Relaxed surfaces of FeB2O4 (P21/c)

Miller indices refer to the conventional cell with roughly a = 7.2 Å, b = 7.4 Å, c = 8.6 Å, beta = 95.0°. A slab's termination, or an adsorbate's site, needn't be the most stable one. Unless it was free, the lattice is the bulk crystal's, which may come from another functional.

A (100) slab (32 B, 16 Fe and 64 O atoms), relaxed in r2SCAN:
112
Lattice="7.4733 0 0 0 8.5683 0 0 0 28.778" pbc="T T F"
O 6.19 7.038 7.204
O 4.968 3.136 7.273
Fe 5.592 4.888 7.268
Fe 5.446 0.157 7.588
O 4.156 1.213 8.513
O 7.042 1.238 8.522
B 4.524 2.693 8.522
O 4.08 5.603 8.506
B 6.737 6.816 8.519
O 7.023 5.405 8.6
B 0.646 0.415 8.82
B 3.062 4.733 8.883
O 0.451 7.625 8.913
O 3.302 3.402 9.043
O 1.85 0.979 9.108
O 1.845 5.263 9.181
B 3.227 0.514 9.439
O 0.472 3.315 9.365
O 3.255 7.657 9.357
B 0.476 4.733 9.483
B 4.288 6.663 9.542
O 5.623 7.281 9.507
B 6.891 2.337 9.558
O 5.569 2.914 9.602
Fe 2.038 2.569 10.507
Fe 1.657 6.865 10.497
O 3.517 0.986 10.813
O 7.197 1.612 10.827
O 4.056 5.927 10.802
O 0.179 5.224 10.854
Fe 5.755 0.006 11.065
Fe 5.468 4.285 11.056
O 1.85 3.922 12.006
O 1.88 8.21 11.981
B 3.19 0.283 12.082
B 0.534 4.549 12.118
B 6.988 2.052 12.222
B 4.228 6.353 12.207
O 6.96 3.494 12.408
O 4.247 7.802 12.366
O 4.145 3.475 12.471
O 7.071 7.745 12.462
O 5.614 1.499 12.562
O 5.587 5.791 12.576
B 2.96 4.234 12.915
B 0.781 8.504 12.918
O 0.517 1.372 13.023
O 3.213 5.677 12.995
B 4.446 2.198 13.134
B 6.752 6.482 13.147
O 3.314 1.28 13.16
O 0.406 5.555 13.187
Fe 5.503 0.097 14.23
Fe 5.713 4.353 14.226
O 2.545 3.789 14.263
O 1.201 8.045 14.255
O 4.928 2.538 14.515
Fe 1.97 6.23 14.548
O 6.273 6.851 14.523
Fe 1.761 1.974 14.552
O 7.067 0.772 15.591
B 3.027 4.129 15.644
O 4.16 5.047 15.618
B 0.721 8.413 15.631
O 4.26 0.65 15.783
O 6.957 4.955 15.755
B 4.513 2.094 15.863
B 6.692 6.391 15.86
O 1.887 0.536 16.202
O 1.859 4.828 16.216
O 3.329 2.852 16.307
O 0.402 7.15 16.316
O 0.513 2.833 16.37
O 3.227 7.093 16.412
B 0.486 4.275 16.556
B 3.245 8.542 16.571
B 6.939 1.778 16.66
B 4.283 6.044 16.696
O 5.624 2.405 16.773
O 5.594 6.685 16.797
Fe 2.006 2.042 17.722
Fe 1.718 6.321 17.713
O 7.295 1.103 17.924
O 3.418 0.4 17.976
O 0.277 4.715 17.951
O 3.957 5.341 17.965
Fe 5.435 3.758 18.271
Fe 5.816 8.03 18.281
O 1.904 3.413 19.176
B 0.582 3.99 19.22
B 3.185 8.233 19.236
B 6.997 1.594 19.295
B 4.247 5.813 19.34
O 1.85 7.614 19.271
O 7.002 3.012 19.413
O 4.219 7.238 19.421
O 5.628 1.064 19.597
O 4.172 2.925 19.735
O 5.623 5.348 19.67
B 4.412 1.594 19.895
O 7.022 7.27 19.865
B 6.828 5.912 19.958
O 0.45 0.922 20.178
O 3.393 0.724 20.272
B 2.95 3.634 20.256
O 0.432 5.089 20.256
O 3.317 5.114 20.265
B 0.736 8.08 20.259
Fe 2.027 6.17 21.19
Fe 1.881 1.439 21.51
O 2.505 3.191 21.505
O 1.284 7.857 21.574
